Relaxed crystal structures

TiPd6Cu (P4/mmm), relaxed in r2SCAN:
{"group": "P4/mmm", "cell": {"a": 5.495, "c": 3.837}, "sites": [["Ti", "1a", 0, 0, 0], ["Pd", "2f", 0, 0.5, 0], ["Pd", "4k", 0.2495, 0.2495, 0.5], ["Cu", "1c", 0.5, 0.5, 0]]}

Au2TiAl (Fm-3m), relaxed in OFR2:
{"group": "Fm-3m", "cell": {"a": 6.381}, "sites": [["Au", "8c", 0.25, 0.25, 0.25], ["Ti", "4a", 0, 0, 0], ["Al", "4b", 0.5, 0.5, 0.5]]}

ZrTiAs (I4/mmm), relaxed in OFR2:
{"group": "I4/mmm", "cell": {"a": 3.761, "c": 14.813}, "sites": [["Zr", "4e", 0, 0, 0.1795], ["Ti", "4c", 0, 0.5, 0], ["As", "4e", 0, 0, 0.371]]}

Au2TiAl (Pmmn), relaxed in r2SCAN:
{"group": "Pmmn", "origin": 2, "cell": {"a": 4.538, "b": 6.371, "c": 4.557}, "sites": [["Ti", "2a", 0.25, 0.25, 0.2628], ["Al", "2b", 0.25, 0.75, 0.2622], ["Au", "4e", 0.25, 0.0004, 0.7676]]}

ZrTiSb (I4/mmm), no spin, relaxed in r2SCAN:
{"group": "I4/mmm", "cell": {"a": 3.982, "c": 15.588}, "sites": [["Zr", "4e", 0, 0, 0.1789], ["Ti", "4c", 0, 0.5, 0], ["Sb", "4e", 0, 0, 0.3698]]}
